Relaxed point defects in MgZnCu2Te4Cs2 (C222)

Each is one defect in a periodic cell, named by the atoms that it adds and removes. Nearby atoms may have rearranged, and its site needn't be the most stable one. Unless it was free, the lattice is the bulk crystal's, which may come from another functional.

One Te vacancy (Cs10Cu10Mg5Te19Zn5, charge +2), loosely relaxed in r2SCAN:
49
Lattice="3.1246 -7.9413 6.2455 -3.1246 -7.9413 -6.2455 12.4983 0 -6.2455" pbc="T T T"
Zn 6.207 -7.892 -9.301
Cu 8.856 -8.273 -8.981
Te 10.911 -9.462 -7.899
Te 4.738 -9.537 -7.839
Te 7.779 -6.271 -7.804
Cs 10.9 -4.019 -7.775
Cu 0.361 -8.3 -6.798
Mg 3.211 -7.877 -6.259
Cu 6.234 -7.927 -6.262
Mg 9.37 -7.865 -6.134
Cs 4.704 -11.891 -4.716
Cs 10.834 -11.772 -4.679
Te 1.458 -9.462 -4.722
Te 7.882 -14.279 -4.618
Te 7.739 -9.503 -4.639
Te 11.06 -6.354 -4.576
Te 4.76 -6.317 -4.624
Cs 7.806 -3.981 -4.646
Te 10.853 -1.6 -4.646
Cu 6.293 -0.031 -3.161
Cu 3.164 -7.868 -3.11
Zn 6.262 -7.919 -3.089
Cu 9.351 -7.939 -3.107
Zn 12.573 -7.935 -3.051
Zn 0.476 -8.282 -2.664
Te 1.573 -1.62 -1.694
Te 4.69 -14.253 -1.634
Cs 1.602 -11.914 -1.631
Cs 7.819 -11.846 -1.563
Te 4.695 -9.512 -1.626
Te 11.01 -9.523 -1.602
Te 7.782 -6.353 -1.573
Te 1.54 -6.224 -1.613
Cs 4.762 -4.008 -1.566
Te 14.088 -6.24 -1.534
Cs 10.893 -4.025 -1.523
Mg 15.369 -8.213 -0.262
Cu 12.425 -7.858 -0.076
Cu 0.018 -7.899 -0.022
Mg 3.137 -7.913 0
Cu 6.255 -7.931 0.008
Mg 9.396 -7.94 0.016
Cs 4.751 -11.87 1.484
Te 1.499 -9.541 1.567
Te 7.79 -9.546 1.594
Te 4.728 -6.332 1.615
Cs 1.559 -3.913 1.56
Cu 2.995 -7.852 3.028
Zn 6.304 -7.912 3.032

One Te vacancy (Cs10Cu10Mg5Te19Zn5), relaxed in r2SCAN:
49
Lattice="3.1246 -7.9413 6.2455 -3.1246 -7.9413 -6.2455 12.4983 0 -6.2455" pbc="T T T"
Cu 9.43 -8.091 -9.338
Zn 6.331 -7.959 -9.329
Te 4.748 -9.553 -7.878
Te 11.007 -9.562 -7.874
Te 7.958 -6.347 -7.907
Cs 7.874 -11.937 -7.782
Cs 10.981 -3.944 -7.751
Cu 6.294 -7.916 -6.388
Mg 3.12 -7.988 -6.263
Cu 0.03 -8.102 -6.237
Mg 9.485 -7.975 -6.208
Mg -2.723 -7.788 -5.854
Cs 4.661 -11.928 -4.688
Te 1.517 -9.561 -4.666
Te 7.741 -9.509 -4.674
Te 4.778 -6.364 -4.714
Cs 7.893 -4.033 -4.665
Te 10.946 -1.553 -4.664
Te 7.874 -14.307 -4.563
Cs 10.883 -11.765 -4.643
Te 11.108 -6.453 -4.503
Zn -0.655 -7.721 -3.819
Cu 3.108 -7.958 -3.178
Cu 9.303 -7.956 -3.112
Zn 6.249 -7.932 -3.126
Cu 6.216 -0.026 -3.091
Zn 12.725 -7.92 -2.886
Te 1.317 -6.449 -1.856
Te 4.53 -14.334 -1.566
Cs 7.826 -11.911 -1.554
Cs 1.608 -11.788 -1.618
Te 4.736 -9.502 -1.604
Te 11.005 -9.515 -1.559
Te 7.754 -6.357 -1.561
Cs 4.614 -4.018 -1.575
Te 1.554 -1.552 -1.591
Te 14.252 -6.287 -1.324
Cu 0.011 -7.977 -0.08
Mg 2.999 -7.886 -0.136
Cu 12.536 -7.896 -0.053
Mg 9.39 -7.937 0.048
Cu 6.228 -7.938 0.089
Cs 4.701 -11.903 1.539
Cs 1.563 -4.021 1.536
Te 7.775 -9.551 1.624
Te 1.539 -9.524 1.609
Te 4.621 -6.363 1.575
Zn 6.174 -7.968 3.061
Cu 2.972 -7.905 3.191

One Te vacancy (Cs10Cu10Mg5Te19Zn5, charge -2), relaxed in r2SCAN:
49
Lattice="3.1246 -7.9413 6.2455 -3.1246 -7.9413 -6.2455 12.4983 0 -6.2455" pbc="T T T"
Cu 3.345 -8.005 -9.405
Zn 6.455 -7.903 -9.348
Cu 9.286 -7.78 -9.021
Cs 7.946 -11.893 -7.784
Te 10.881 -9.564 -7.757
Te 4.922 -9.529 -7.825
Cs 10.91 -4.174 -7.731
Te 7.661 -6.326 -7.539
Mg 3.189 -8.012 -6.248
Mg 9.405 -8.028 -6.11
Cu -0.057 -7.681 -6.066
Cu 6.218 -7.974 -5.958
Cs 1.33 -4.442 -4.789
Te 11.158 -1.316 -4.752
Te 7.982 -14.286 -4.658
Cs 4.648 -11.864 -4.676
Te 1.49 -9.396 -4.676
Cs 11.14 -12.174 -4.629
Cs 7.951 -3.894 -4.588
Te 7.782 -9.607 -4.49
Te 4.685 -6.353 -4.524
Te 11.003 -6.386 -4.522
Zn -1.509 -6.969 -4.214
Zn 6.223 -7.974 -3.053
Zn 12.608 -7.974 -3.1
Cu 9.372 -7.953 -3.045
Cu 2.968 -7.894 -3.039
Te 1.52 -1.912 -2.012
Te 4.704 -14.442 -1.726
Cs 1.554 -11.742 -1.674
Te 14.197 -6.338 -1.683
Te 11.05 -9.573 -1.597
Cs 7.768 -11.949 -1.476
Te 4.739 -9.54 -1.507
Te 7.783 -6.363 -1.543
Te 1.484 -6.343 -1.5
Cs 4.656 -3.965 -1.499
Cu 12.607 -7.897 -0.166
Cu -0.017 -8.011 -0.11
Mg 3.075 -7.899 0.02
Mg 9.469 -7.949 0.009
Cu 6.312 -7.977 0.099
Te 1.456 -9.617 1.542
Cs 1.607 -3.814 1.502
Te 7.918 -9.592 1.598
Te 4.772 -6.396 1.635
Cu 3.069 -8.058 3.002
Zn 6.228 -8.109 3.104
Mg 3.645 -7.895 5.924

One Te vacancy (Cs10Cu10Mg5Te19Zn5, charge -1, atomic moments summing to 0.4 μB), loosely relaxed in r2SCAN:
49
Lattice="3.1246 -7.9413 6.2455 -3.1246 -7.9413 -6.2455 12.4983 0 -6.2455" pbc="T T T"
Zn 6.354 -7.968 -9.338
Cu 9.547 -8.028 -9.301
Te 4.769 -9.558 -7.875
Cs 7.879 -11.927 -7.789
Te 7.888 -6.385 -7.812
Te 10.946 -9.674 -7.747
Cs 10.966 -3.994 -7.743
Mg 3.104 -8 -6.275
Cu 0.007 -7.883 -6.254
Cu 6.27 -7.939 -6.311
Mg 9.469 -8.028 -6.173
Mg -2.666 -7.742 -5.865
Cs 4.638 -11.895 -4.712
Te 1.482 -9.528 -4.7
Te 4.729 -6.374 -4.67
Cs 1.55 -4.039 -4.732
Cs 7.895 -4.026 -4.656
Te 10.97 -1.545 -4.657
Te 7.936 -14.307 -4.631
Cs 10.937 -11.85 -4.604
Te 7.726 -9.533 -4.593
Te 11.108 -6.46 -4.501
Zn -0.738 -7.44 -3.924
Cu 3.045 -7.973 -3.161
Cu 6.31 -0.01 -3.158
Cu 9.349 -7.967 -3.092
Zn 6.216 -7.933 -3.099
Zn 12.722 -7.937 -2.904
Te 1.282 -6.467 -1.813
Te 4.658 -14.324 -1.698
Cs 7.826 -11.947 -1.551
Cs 1.62 -11.826 -1.628
Te 4.714 -9.514 -1.587
Te 11.009 -9.542 -1.554
Te 7.761 -6.36 -1.564
Cs 4.599 -3.994 -1.559
Te 1.574 -1.598 -1.597
Te 14.269 -6.317 -1.377
Cu 0.007 -8.056 -0.087
Mg 2.981 -7.889 -0.112
Cu 12.575 -7.925 -0.088
Mg 9.398 -7.942 0.042
Cu 6.24 -7.952 0.074
Te 1.546 -9.555 1.629
Te 7.781 -9.552 1.617
Te 4.648 -6.376 1.569
Cs 1.57 -3.971 1.578
Zn 6.173 -7.989 3.107
Cu 3.052 -7.96 3.196

One Te vacancy (Cs10Cu10Mg5Te19Zn5, charge +1, atomic moments summing to 0.3 μB), loosely relaxed in r2SCAN:
49
Lattice="3.1246 -7.9413 6.2455 -3.1246 -7.9413 -6.2455 12.4983 0 -6.2455" pbc="T T T"
Zn 6.274 -7.966 -9.375
Cu 8.946 -8.198 -9.152
Te 4.737 -9.534 -7.869
Te 10.899 -9.486 -7.935
Te 7.78 -6.304 -7.826
Cs 10.894 -3.954 -7.803
Cu 0.162 -8.19 -6.664
Mg 3.184 -7.89 -6.278
Cu 6.221 -7.933 -6.244
Mg 9.377 -7.883 -6.175
Mg -2.835 -7.804 -6.002
Cs 4.702 -11.925 -4.733
Cs 10.88 -11.85 -4.697
Te 1.452 -9.487 -4.745
Te 7.743 -9.54 -4.672
Cs 7.824 -3.962 -4.673
Te 10.901 -1.586 -4.742
Te 7.89 -14.312 -4.631
Te 11.072 -6.393 -4.577
Te 4.742 -6.336 -4.62
Cu 9.334 -7.957 -3.147
Cu 3.084 -7.887 -3.142
Zn 6.286 -7.94 -3.109
Zn 12.62 -7.929 -2.976
Zn 0.384 -8.235 -2.769
Te 4.671 -9.516 -1.668
Te 1.495 -1.62 -1.65
Te 4.653 -14.277 -1.63
Cs 1.58 -11.944 -1.611
Cs 7.799 -11.889 -1.572
Te 10.963 -9.536 -1.621
Te 7.79 -6.345 -1.603
Te 1.516 -6.24 -1.628
Cs 4.719 -3.965 -1.585
Cs 10.947 -4.025 -1.574
Te 14.156 -6.321 -1.473
Cu -0.005 -7.923 -0.072
Cu 6.243 -7.942 -0.066
Cu 12.485 -7.915 -0.115
Mg 3.124 -7.921 -0.01
Mg 9.389 -7.943 0.006
Cs 4.689 -11.88 1.486
Te 1.475 -9.529 1.543
Te 7.753 -9.538 1.576
Te 4.739 -6.377 1.595
Cs 1.559 -3.986 1.58
Zn 6.23 -7.991 3.112
Cu 9.386 -7.958 3.069
Cu 3.004 -7.911 3.09

One Te vacancy (Cs10Cu10Mg5Te19Zn5, charge +2), relaxed in HSE06:
49
Lattice="3.1246 -7.9413 6.2455 -3.1246 -7.9413 -6.2455 12.4983 0 -6.2455" pbc="T T T"
Zn 6.193 -7.873 -9.314
Cu 8.904 -8.27 -9.005
Te 10.92 -9.492 -7.856
Te 4.737 -9.533 -7.836
Te 7.801 -6.268 -7.821
Cs 10.906 -4.012 -7.771
Cu 0.346 -8.305 -6.739
Mg 3.217 -7.863 -6.255
Cu 6.26 -7.932 -6.244
Mg 9.381 -7.855 -6.135
Cs 4.708 -11.892 -4.712
Cs 10.832 -11.776 -4.678
Te 1.51 -9.493 -4.712
Te 7.848 -14.253 -4.627
Te 7.774 -9.524 -4.645
Te 4.772 -6.295 -4.634
Te 11.049 -6.316 -4.585
Cs 7.811 -3.975 -4.65
Te 10.843 -1.613 -4.642
Cu 6.27 -0.025 -3.156
Cu 3.175 -7.856 -3.127
Zn 6.273 -7.928 -3.1
Cu 9.368 -7.94 -3.102
Zn 12.54 -7.943 -3.062
Zn 0.421 -8.263 -2.714
Te 1.583 -1.639 -1.695
Te 4.657 -14.247 -1.604
Cs 1.601 -11.922 -1.631
Cs 7.818 -11.848 -1.558
Te 4.687 -9.527 -1.629
Te 11.004 -9.539 -1.581
Te 7.793 -6.341 -1.578
Te 1.54 -6.239 -1.598
Cs 4.76 -4.013 -1.572
Te 14.078 -6.255 -1.544
Cs 10.891 -4.026 -1.519
Mg 15.361 -8.234 -0.276
Cu 12.41 -7.854 -0.052
Cu 0.005 -7.89 0.005
Mg 3.143 -7.923 -0.002
Cu 6.242 -7.936 -0.016
Mg 9.383 -7.942 0.014
Cs 4.764 -11.855 1.493
Te 7.776 -9.556 1.587
Te 1.51 -9.541 1.572
Te 4.72 -6.305 1.593
Cs 1.562 -3.927 1.557
Zn 6.291 -7.901 3.022
Cu 3.024 -7.843 3.02

One Te vacancy (Cs10Cu10Mg5Te19Zn5, charge +1, atomic moments summing to 0.2 μB), relaxed in HSE06:
49
Lattice="3.1246 -7.9413 6.2455 -3.1246 -7.9413 -6.2455 12.4983 0 -6.2455" pbc="T T T"
Zn 6.269 -7.947 -9.4
Cu 9.155 -8.191 -9.187
Te 4.739 -9.521 -7.862
Te 7.842 -6.315 -7.893
Te 10.95 -9.551 -7.849
Cs 10.927 -3.951 -7.801
Cu 0.137 -8.191 -6.492
Mg 3.167 -7.891 -6.285
Cu 6.283 -7.935 -6.263
Mg 9.393 -7.886 -6.194
Cu 12.488 -7.919 -6.221
Mg -2.935 -7.858 -6.085
Cs 4.705 -11.933 -4.715
Cs 10.902 -11.886 -4.678
Te 1.524 -9.544 -4.709
Te 7.782 -9.537 -4.664
Te 4.759 -6.309 -4.68
Cs 7.829 -3.95 -4.686
Te 10.918 -1.603 -4.703
Te 7.85 -14.285 -4.627
Te 11.042 -6.329 -4.6
Cu 3.156 -7.899 -3.184
Zn 6.263 -7.936 -3.142
Cu 9.381 -7.944 -3.123
Zn 0.155 -8.146 -2.987
Zn 12.55 -7.933 -3.049
Te 4.693 -9.536 -1.651
Te 1.472 -6.317 -1.678
Te 4.579 -14.282 -1.59
Cs 1.568 -11.93 -1.586
Cs 7.811 -11.89 -1.575
Te 10.982 -9.541 -1.592
Te 7.776 -6.343 -1.608
Cs 4.703 -3.982 -1.594
Cs 10.932 -3.992 -1.552
Te 1.534 -1.627 -1.623
Te 14.116 -6.33 -1.5
Mg 3.105 -7.942 -0.034
Cu 6.215 -7.935 -0.036
Mg 9.369 -7.939 0.003
Cu 12.499 -7.915 -0.041
Cs 4.692 -11.89 1.511
Te 1.51 -9.544 1.583
Te 7.749 -9.542 1.589
Te 4.69 -6.334 1.571
Cs 1.565 -3.956 1.559
Zn 6.192 -7.965 3.082
Cu 3.083 -7.913 3.119
Cu 9.347 -7.946 3.098

One Te vacancy (Cs10Cu10Mg5Te19Zn5), relaxed in HSE06:
49
Lattice="3.1246 -7.9413 6.2455 -3.1246 -7.9413 -6.2455 12.4983 0 -6.2455" pbc="T T T"
Cu 9.416 -8.105 -9.323
Zn 6.321 -7.954 -9.341
Te 11.023 -9.571 -7.855
Te 4.748 -9.548 -7.878
Te 7.944 -6.338 -7.89
Cs 7.875 -11.929 -7.777
Cs 10.992 -3.929 -7.733
Cu 6.295 -7.92 -6.362
Cu 0.039 -8.113 -6.253
Mg 3.119 -7.988 -6.259
Mg 9.479 -7.977 -6.209
Mg -2.751 -7.828 -5.884
Cs 4.658 -11.926 -4.702
Cs 10.882 -11.764 -4.656
Te 1.528 -9.577 -4.662
Te 7.759 -9.518 -4.659
Te 4.762 -6.349 -4.715
Cs 7.884 -4.023 -4.664
Te 10.948 -1.581 -4.671
Te 7.865 -14.289 -4.578
Te 11.095 -6.418 -4.528
Zn -0.603 -7.775 -3.767
Cu 3.087 -7.952 -3.184
Zn 6.243 -7.923 -3.123
Cu 9.329 -7.948 -3.105
Cu 6.217 -0.014 -3.102
Zn 12.686 -7.918 -2.93
Te 1.324 -6.437 -1.835
Te 4.541 -14.318 -1.552
Cs 1.584 -11.784 -1.64
Te 4.713 -9.516 -1.609
Te 7.767 -6.345 -1.562
Cs 4.623 -4.016 -1.568
Te 1.551 -1.583 -1.587
Cs 7.822 -11.907 -1.548
Te 11.01 -9.518 -1.547
Te 14.247 -6.306 -1.351
Cu 0.014 -7.964 -0.071
Mg 3.011 -7.886 -0.121
Mg 9.387 -7.931 0.043
Cu 12.54 -7.893 -0.039
Cu 6.218 -7.939 0.056
Cs 4.715 -11.895 1.539
Cs 1.573 -4.019 1.545
Te 7.762 -9.553 1.612
Te 1.542 -9.531 1.611
Te 4.631 -6.348 1.564
Zn 6.17 -7.956 3.073
Cu 3.006 -7.92 3.189

One Te vacancy (Cs10Cu10Mg5Te19Zn5, charge -1, atomic moments summing to 0.4 μB), relaxed in HSE06:
49
Lattice="3.1246 -7.9413 6.2455 -3.1246 -7.9413 -6.2455 12.4983 0 -6.2455" pbc="T T T"
Zn 6.359 -7.969 -9.343
Cu 9.542 -8.041 -9.287
Te 4.773 -9.556 -7.87
Cs 7.883 -11.919 -7.776
Te 7.884 -6.368 -7.791
Te 10.944 -9.704 -7.727
Cs 10.974 -3.992 -7.727
Mg 3.104 -7.999 -6.273
Cu 0.029 -7.863 -6.268
Cu 6.276 -7.937 -6.277
Mg 9.461 -8.037 -6.174
Mg -2.68 -7.76 -5.871
Cs 4.638 -11.888 -4.724
Te 1.477 -9.532 -4.703
Te 4.713 -6.362 -4.668
Cs 1.561 -4.029 -4.733
Cs 7.881 -4.023 -4.653
Te 10.996 -1.56 -4.668
Te 7.928 -14.303 -4.635
Cs 10.936 -11.866 -4.625
Te 7.739 -9.547 -4.586
Te 11.093 -6.442 -4.526
Zn -0.716 -7.427 -3.911
Cu 3.018 -7.977 -3.168
Cu 6.303 -0.014 -3.154
Cu 9.361 -7.963 -3.087
Zn 6.211 -7.94 -3.096
Zn 12.693 -7.938 -2.937
Te 1.29 -6.45 -1.806
Te 4.674 -14.295 -1.69
Cs 1.594 -11.824 -1.645
Te 4.683 -9.535 -1.582
Te 7.768 -6.355 -1.561
Cs 4.606 -3.995 -1.557
Te 1.578 -1.602 -1.574
Cs 7.827 -11.945 -1.541
Te 11.008 -9.547 -1.545
Te 14.266 -6.331 -1.391
Cu -0.001 -8.055 -0.103
Mg 2.987 -7.889 -0.106
Cu 12.588 -7.932 -0.077
Cu 6.228 -7.961 0.046
Mg 9.397 -7.941 0.039
Te 1.551 -9.558 1.624
Te 7.777 -9.566 1.603
Te 4.649 -6.368 1.556
Cs 1.581 -3.963 1.588
Zn 6.182 -7.979 3.108
Cu 3.074 -7.968 3.19

One Te vacancy (Cs10Cu10Mg5Te19Zn5, charge -2), relaxed in HSE06:
49
Lattice="3.1246 -7.9413 6.2455 -3.1246 -7.9413 -6.2455 12.4983 0 -6.2455" pbc="T T T"
Cu 3.323 -7.994 -9.41
Zn 6.434 -7.903 -9.337
Cu 9.294 -7.771 -8.994
Cs 7.936 -11.896 -7.772
Te 4.899 -9.546 -7.837
Te 10.868 -9.59 -7.75
Cs 10.941 -4.156 -7.713
Te 7.653 -6.305 -7.53
Mg 3.181 -8.011 -6.248
Mg 9.395 -8.029 -6.11
Cu -0.058 -7.716 -6.106
Cu 6.216 -7.983 -5.982
Cs 1.37 -4.391 -4.762
Te 7.977 -14.278 -4.671
Cs 4.653 -11.867 -4.685
Te 1.492 -9.431 -4.691
Te 11.183 -1.317 -4.726
Cs 11.101 -12.147 -4.638
Cs 7.941 -3.906 -4.593
Te 7.775 -9.601 -4.483
Te 10.99 -6.375 -4.546
Te 4.679 -6.344 -4.541
Zn -1.493 -6.908 -4.205
Zn 12.592 -7.982 -3.122
Cu 2.948 -7.896 -3.062
Zn 6.215 -7.965 -3.047
Cu 9.385 -7.948 -3.035
Te 1.551 -1.942 -1.977
Te 4.721 -14.407 -1.705
Cs 1.547 -11.752 -1.692
Te 14.182 -6.357 -1.677
Te 11.05 -9.576 -1.577
Cs 7.773 -11.951 -1.477
Te 4.714 -9.56 -1.515
Te 7.787 -6.352 -1.532
Te 1.494 -6.32 -1.513
Cs 4.663 -3.969 -1.505
Cu -0.016 -8.01 -0.143
Cu 12.619 -7.913 -0.139
Mg 3.08 -7.892 0.007
Mg 9.463 -7.947 0.014
Cu 6.297 -7.991 0.091
Te 1.484 -9.62 1.532
Cs 1.617 -3.811 1.507
Te 7.916 -9.607 1.584
Te 4.78 -6.399 1.638
Cu 3.101 -8.082 3.016
Zn 6.253 -8.112 3.114
Mg 3.623 -7.912 5.94
